Relaxed structures from a DFT study of CHCHCHCH(CH)O adsorbed on Mo(111)

They can include metastable forms and reference structures, such as a clean host or a free molecule. Learned potentials proposed many of the starting structures, and made any amorphous part.

A slab (C5H5Mo84O), relaxed in rev-vdW-DF2 with the first 42 atoms held:
95
Lattice="11.7814 0 0 -5.8907 10.203 0 0 0 25" pbc="T T F"
Mo 9.257 0.486 6
Mo 1.683 1.943 6
Mo 5.891 3.401 6
Mo -1.683 4.859 6
Mo 2.525 6.316 6
Mo 6.732 7.774 6
Mo -0.841 9.231 6
Mo 6.732 0.972 6.909
Mo -0.841 2.429 6.909
Mo 3.366 3.887 6.909
Mo 7.574 5.344 6.909
Mo 0 6.802 6.909
Mo 4.208 8.26 6.909
Mo -3.366 9.717 6.909
Mo 0 0 7.818
Mo 4.208 1.458 7.818
Mo 8.415 2.915 7.818
Mo 0.842 4.373 7.818
Mo 5.049 5.83 7.818
Mo -2.525 7.288 7.818
Mo 1.683 8.745 7.818
Mo 9.257 0.486 8.727
Mo 1.683 1.943 8.727
Mo 5.891 3.401 8.727
Mo -1.683 4.859 8.727
Mo 2.525 6.316 8.727
Mo 6.732 7.774 8.727
Mo -0.841 9.231 8.727
Mo 6.732 0.972 9.636
Mo -0.841 2.429 9.636
Mo 3.366 3.887 9.636
Mo 7.574 5.344 9.636
Mo 0 6.802 9.636
Mo 4.208 8.26 9.636
Mo -3.366 9.717 9.636
Mo 0 0 10.545
Mo 4.208 1.458 10.545
Mo 8.415 2.915 10.545
Mo 0.842 4.373 10.545
Mo 5.049 5.83 10.545
Mo -2.525 7.288 10.545
Mo 1.683 8.745 10.545
Mo 9.261 0.481 11.463
Mo 1.686 1.937 11.475
Mo 5.888 3.409 11.469
Mo -1.683 4.855 11.46
Mo 2.532 6.318 11.469
Mo 6.734 7.779 11.466
Mo -0.847 9.23 11.459
Mo 7.582 5.357 12.349
Mo 6.729 0.97 12.374
Mo -0.842 2.416 12.395
Mo 3.369 3.883 12.392
Mo 0.006 6.798 12.386
Mo 4.214 8.251 12.406
Mo -3.362 9.702 12.397
Mo 4.195 1.442 13.302
Mo 8.405 2.93 13.294
Mo 0.841 4.36 13.299
Mo 5.07 5.846 13.32
Mo -2.532 7.284 13.282
Mo 1.668 8.745 13.287
Mo -5.881 10.187 13.313
Mo 9.23 0.511 14.236
Mo 5.864 3.408 14.213
Mo -1.664 4.867 14.23
Mo 2.529 6.293 14.25
Mo 1.686 1.929 14.258
Mo 6.747 7.755 14.295
Mo -0.878 9.201 14.257
Mo 6.72 0.984 14.999
Mo -0.865 2.416 15.029
Mo 3.383 3.887 15.028
Mo 0.02 6.783 15.018
Mo 7.633 5.297 15.059
Mo 4.098 8.309 15.054
Mo -3.328 9.73 15.126
Mo 0.851 4.35 15.744
Mo 4.257 1.486 15.764
Mo 8.379 2.883 15.774
Mo -2.472 7.235 15.819
Mo 1.636 8.771 15.753
Mo 5.861 10.194 15.789
Mo 5.148 5.797 15.866
C 5.855 7.911 16.4
H 4.935 7.521 17
O -4.339 9.63 17.038
C 6.808 5.147 17.116
C 6.904 8.336 17.447
H 6.763 4.128 17.557
C 7.889 5.94 17.623
C -3.735 7.368 17.643
H -3.108 5.401 18.174
H -3.016 7.73 18.399
H 6.395 8.521 18.418

A slab (C5H5Mo84O), relaxed in rev-vdW-DF2 with the first 42 atoms held:
95
Lattice="11.7814 0 0 -5.8907 10.203 0 0 0 25" pbc="T T F"
Mo 9.257 0.486 6
Mo 1.683 1.943 6
Mo 5.891 3.401 6
Mo -1.683 4.859 6
Mo 2.525 6.316 6
Mo 6.732 7.774 6
Mo -0.841 9.231 6
Mo 6.732 0.972 6.909
Mo -0.841 2.429 6.909
Mo 3.366 3.887 6.909
Mo 7.574 5.344 6.909
Mo 0 6.802 6.909
Mo 4.208 8.26 6.909
Mo -3.366 9.717 6.909
Mo 0 0 7.818
Mo 4.208 1.458 7.818
Mo 8.415 2.915 7.818
Mo 0.842 4.373 7.818
Mo 5.049 5.83 7.818
Mo -2.525 7.288 7.818
Mo 1.683 8.745 7.818
Mo 9.257 0.486 8.727
Mo 1.683 1.943 8.727
Mo 5.891 3.401 8.727
Mo -1.683 4.859 8.727
Mo 2.525 6.316 8.727
Mo 6.732 7.774 8.727
Mo -0.841 9.231 8.727
Mo 6.732 0.972 9.636
Mo -0.841 2.429 9.636
Mo 3.366 3.887 9.636
Mo 7.574 5.344 9.636
Mo 0 6.802 9.636
Mo 4.208 8.26 9.636
Mo -3.366 9.717 9.636
Mo 0 0 10.545
Mo 4.208 1.458 10.545
Mo 8.415 2.915 10.545
Mo 0.842 4.373 10.545
Mo 5.049 5.83 10.545
Mo -2.525 7.288 10.545
Mo 1.683 8.745 10.545
Mo 9.26 0.488 11.461
Mo 1.685 1.952 11.463
Mo 5.886 3.41 11.469
Mo -1.68 4.864 11.474
Mo 2.516 6.315 11.464
Mo 6.725 7.769 11.466
Mo -0.84 9.229 11.459
Mo 4.188 8.255 12.347
Mo 6.727 0.973 12.388
Mo -0.839 2.43 12.396
Mo 3.361 3.895 12.41
Mo 7.572 5.344 12.391
Mo 0.003 6.808 12.399
Mo -3.363 9.709 12.373
Mo 4.209 1.447 13.284
Mo 8.418 2.922 13.299
Mo 0.843 4.387 13.313
Mo 5.017 5.842 13.319
Mo -2.513 7.287 13.302
Mo 1.681 8.742 13.281
Mo 5.875 10.19 13.292
Mo 9.231 0.499 14.227
Mo 1.663 1.91 14.234
Mo 6.731 7.75 14.209
Mo 5.899 3.421 14.254
Mo -1.681 4.869 14.266
Mo 2.519 6.34 14.299
Mo -0.805 9.217 14.264
Mo 6.726 1.001 15.017
Mo -0.83 2.417 15.033
Mo 7.555 5.36 15.027
Mo -3.385 9.702 14.997
Mo 3.367 3.764 15.055
Mo -0.047 6.827 15.134
Mo 4.208 8.333 15.052
Mo 8.415 2.933 15.744
Mo 4.198 1.406 15.752
Mo 0.843 4.348 15.792
Mo -2.591 7.323 15.764
Mo 1.691 8.821 15.818
Mo -5.854 10.186 15.774
Mo 5.014 5.947 15.865
C 2.828 5.503 16.386
H 3.605 4.851 16.964
O 0.551 6.003 17.043
C 4.749 7.714 17.114
C 1.944 6.187 17.445
C 2.204 7.662 17.642
C 3.516 8.247 17.617
H 5.652 8.184 17.562
H 3.585 9.199 18.164
H 2.048 5.653 18.414
H 1.531 8.1 18.399

A slab (C5H5Mo84O), relaxed in rev-vdW-DF2 with the first 42 atoms held:
95
Lattice="11.7814 0 0 -5.8907 10.203 0 0 0 25" pbc="T T F"
Mo 9.257 0.486 6
Mo 1.683 1.943 6
Mo 5.891 3.401 6
Mo -1.683 4.859 6
Mo 2.525 6.316 6
Mo 6.732 7.774 6
Mo -0.841 9.231 6
Mo 6.732 0.972 6.909
Mo -0.841 2.429 6.909
Mo 3.366 3.887 6.909
Mo 7.574 5.344 6.909
Mo 0 6.802 6.909
Mo 4.208 8.26 6.909
Mo -3.366 9.717 6.909
Mo 0 0 7.818
Mo 4.208 1.458 7.818
Mo 8.415 2.915 7.818
Mo 0.842 4.373 7.818
Mo 5.049 5.83 7.818
Mo -2.525 7.288 7.818
Mo 1.683 8.745 7.818
Mo 9.257 0.486 8.727
Mo 1.683 1.943 8.727
Mo 5.891 3.401 8.727
Mo -1.683 4.859 8.727
Mo 2.525 6.316 8.727
Mo 6.732 7.774 8.727
Mo -0.841 9.231 8.727
Mo 6.732 0.972 9.636
Mo -0.841 2.429 9.636
Mo 3.366 3.887 9.636
Mo 7.574 5.344 9.636
Mo 0 6.802 9.636
Mo 4.208 8.26 9.636
Mo -3.366 9.717 9.636
Mo 0 0 10.545
Mo 4.208 1.458 10.545
Mo 8.415 2.915 10.545
Mo 0.842 4.373 10.545
Mo 5.049 5.83 10.545
Mo -2.525 7.288 10.545
Mo 1.683 8.745 10.545
Mo 9.256 0.481 11.472
Mo 1.681 1.942 11.47
Mo 5.891 3.401 11.452
Mo -1.68 4.862 11.458
Mo 2.524 6.317 11.467
Mo 6.729 7.775 11.47
Mo -0.846 9.231 11.475
Mo 6.735 0.962 12.368
Mo -0.84 2.423 12.396
Mo 3.344 3.879 12.371
Mo 7.583 5.354 12.375
Mo 0.001 6.8 12.378
Mo 4.201 8.245 12.422
Mo -3.372 9.721 12.4
Mo 4.208 1.46 13.309
Mo 8.421 2.921 13.276
Mo 0.85 4.367 13.298
Mo 5.049 5.827 13.314
Mo -2.547 7.278 13.301
Mo 1.675 8.77 13.313
Mo 5.881 10.189 13.314
Mo 5.885 3.389 14.091
Mo -1.694 4.851 14.245
Mo 2.516 6.322 14.249
Mo -0.876 9.234 14.207
Mo 9.26 0.49 14.269
Mo 1.694 1.931 14.269
Mo 6.718 7.759 14.252
Mo -0.83 2.425 15.028
Mo -0.011 6.816 14.995
Mo -3.365 9.71 15.049
Mo 6.76 1.013 15.094
Mo 3.367 3.876 15.069
Mo 7.566 5.33 15.08
Mo 4.174 8.212 15.069
Mo 0.793 4.393 15.747
Mo 8.411 2.896 15.764
Mo 5.025 5.68 15.823
Mo -2.518 7.295 15.754
Mo 1.601 8.778 15.786
Mo 5.876 10.188 15.751
Mo 4.261 1.479 15.884
C 6.005 0.034 16.925
C 4.501 3.581 16.919
O 6.601 4.921 16.982
C 6.746 2.42 17.264
H -0.405 9.355 17.335
C 5.937 3.703 17.491
C 5.852 1.256 17.605
H 3.767 3.641 17.75
H 7.659 2.391 17.934
H 5.276 1.321 18.545
H 5.865 3.889 18.581

A slab (C5H5Mo84O), relaxed in rev-vdW-DF2 with the first 42 atoms held:
95
Lattice="11.7814 0 0 -5.8907 10.203 0 0 0 25" pbc="T T F"
Mo 9.257 0.486 6
Mo 1.683 1.943 6
Mo 5.891 3.401 6
Mo -1.683 4.859 6
Mo 2.525 6.316 6
Mo 6.732 7.774 6
Mo -0.841 9.231 6
Mo 6.732 0.972 6.909
Mo -0.841 2.429 6.909
Mo 3.366 3.887 6.909
Mo 7.574 5.344 6.909
Mo 0 6.802 6.909
Mo 4.208 8.26 6.909
Mo -3.366 9.717 6.909
Mo 0 0 7.818
Mo 4.208 1.458 7.818
Mo 8.415 2.915 7.818
Mo 0.842 4.373 7.818
Mo 5.049 5.83 7.818
Mo -2.525 7.288 7.818
Mo 1.683 8.745 7.818
Mo 9.257 0.486 8.727
Mo 1.683 1.943 8.727
Mo 5.891 3.401 8.727
Mo -1.683 4.859 8.727
Mo 2.525 6.316 8.727
Mo 6.732 7.774 8.727
Mo -0.841 9.231 8.727
Mo 6.732 0.972 9.636
Mo -0.841 2.429 9.636
Mo 3.366 3.887 9.636
Mo 7.574 5.344 9.636
Mo 0 6.802 9.636
Mo 4.208 8.26 9.636
Mo -3.366 9.717 9.636
Mo 0 0 10.545
Mo 4.208 1.458 10.545
Mo 8.415 2.915 10.545
Mo 0.842 4.373 10.545
Mo 5.049 5.83 10.545
Mo -2.525 7.288 10.545
Mo 1.683 8.745 10.545
Mo 9.25 0.485 11.469
Mo 1.689 1.945 11.465
Mo 5.891 3.4 11.451
Mo -1.687 4.856 11.458
Mo 2.534 6.313 11.463
Mo 6.728 7.769 11.468
Mo -0.841 9.237 11.471
Mo 6.74 0.973 12.405
Mo -0.846 2.422 12.391
Mo 3.379 3.873 12.406
Mo 7.571 5.343 12.395
Mo 0.008 6.803 12.372
Mo 4.205 8.259 12.393
Mo -3.375 9.71 12.384
Mo 0 0.001 13.296
Mo 4.227 1.46 13.306
Mo 8.399 2.911 13.294
Mo 0.843 4.367 13.29
Mo 5.062 5.819 13.308
Mo -2.532 7.28 13.288
Mo 1.671 8.754 13.298
Mo 1.68 1.932 14.249
Mo -1.691 4.862 14.217
Mo 2.558 6.324 14.246
Mo -0.858 9.248 14.214
Mo 9.251 0.448 14.264
Mo 5.886 3.376 14.265
Mo 6.715 7.749 14.281
Mo -0.863 2.42 15.011
Mo 0.012 6.795 14.985
Mo 4.199 8.282 15.037
Mo -3.378 9.696 15.012
Mo 3.261 3.909 15.076
Mo 7.646 5.381 15.099
Mo 6.796 0.932 15.194
Mo 0.011 0.013 15.748
Mo 4.16 1.47 15.773
Mo 8.429 2.925 15.781
Mo 0.793 4.402 15.757
Mo 5.003 5.818 15.755
Mo -2.501 7.313 15.755
Mo 1.668 8.68 15.833
C 5.189 3.644 16.381
H 4.21 3.351 16.947
O 7.46 4.368 17.001
C 0.343 9.859 17.056
C 6.944 2.082 17.319
H -0.473 9.171 17.342
C 5.962 0.991 17.413
C 6.351 3.498 17.381
H 5.025 1.21 17.981
H 7.809 1.934 18.004
H 6.038 3.792 18.406

A slab (C5H5Mo84O), relaxed in rev-vdW-DF2 with the first 42 atoms held:
95
Lattice="11.7814 0 0 -5.8907 10.203 0 0 0 25" pbc="T T F"
Mo 9.257 0.486 6
Mo 1.683 1.943 6
Mo 5.891 3.401 6
Mo -1.683 4.859 6
Mo 2.525 6.316 6
Mo 6.732 7.774 6
Mo -0.841 9.231 6
Mo 6.732 0.972 6.909
Mo -0.841 2.429 6.909
Mo 3.366 3.887 6.909
Mo 7.574 5.344 6.909
Mo 0 6.802 6.909
Mo 4.208 8.26 6.909
Mo -3.366 9.717 6.909
Mo 0 0 7.818
Mo 4.208 1.458 7.818
Mo 8.415 2.915 7.818
Mo 0.842 4.373 7.818
Mo 5.049 5.83 7.818
Mo -2.525 7.288 7.818
Mo 1.683 8.745 7.818
Mo 9.257 0.486 8.727
Mo 1.683 1.943 8.727
Mo 5.891 3.401 8.727
Mo -1.683 4.859 8.727
Mo 2.525 6.316 8.727
Mo 6.732 7.774 8.727
Mo -0.841 9.231 8.727
Mo 6.732 0.972 9.636
Mo -0.841 2.429 9.636
Mo 3.366 3.887 9.636
Mo 7.574 5.344 9.636
Mo 0 6.802 9.636
Mo 4.208 8.26 9.636
Mo -3.366 9.717 9.636
Mo 0 0 10.545
Mo 4.208 1.458 10.545
Mo 8.415 2.915 10.545
Mo 0.842 4.373 10.545
Mo 5.049 5.83 10.545
Mo -2.525 7.288 10.545
Mo 1.683 8.745 10.545
Mo 9.258 0.49 11.462
Mo 1.683 1.942 11.464
Mo 5.892 3.402 11.466
Mo -1.681 4.843 11.474
Mo 2.519 6.318 11.468
Mo 6.735 7.771 11.459
Mo -0.84 9.236 11.468
Mo 4.197 8.274 12.33
Mo 6.74 0.973 12.396
Mo -0.834 2.406 12.407
Mo 3.362 3.889 12.391
Mo 7.571 5.326 12.382
Mo -0.002 6.791 12.389
Mo -3.361 9.72 12.383
Mo 4.21 1.458 13.304
Mo 8.426 2.899 13.314
Mo 0.835 4.343 13.312
Mo 5.027 5.857 13.295
Mo -2.524 7.277 13.292
Mo 1.684 8.757 13.29
Mo 5.876 10.191 13.296
Mo 6.742 7.765 14.164
Mo 9.299 0.479 14.308
Mo 1.651 1.911 14.257
Mo 5.848 3.43 14.25
Mo -1.682 4.834 14.252
Mo 2.493 6.323 14.259
Mo -0.818 9.218 14.266
Mo 3.372 3.899 15.026
Mo 7.551 5.337 15.014
Mo -0.023 6.768 15.019
Mo 4.209 8.235 15.045
Mo -3.358 9.697 15.011
Mo 6.688 1.03 15.075
Mo -0.787 2.431 15.152
Mo -2.517 7.273 15.739
Mo 4.18 1.495 15.76
Mo 8.344 2.917 15.78
Mo 0.893 4.399 15.777
Mo 5.069 5.872 15.794
Mo 1.665 8.729 15.756
Mo -5.775 10.041 15.897
C 8.5 0.535 16.45
O 9.926 2.438 17.016
C 5.061 8.171 16.986
H 2.048 10.02 17.179
H 5.639 7.262 17.355
C 9.51 1.12 17.474
C 10.806 0.395 17.789
C 5.248 9.204 17.934
H 8.962 1.298 18.426
H -0.436 1.013 18.521
H 5.956 8.991 18.749
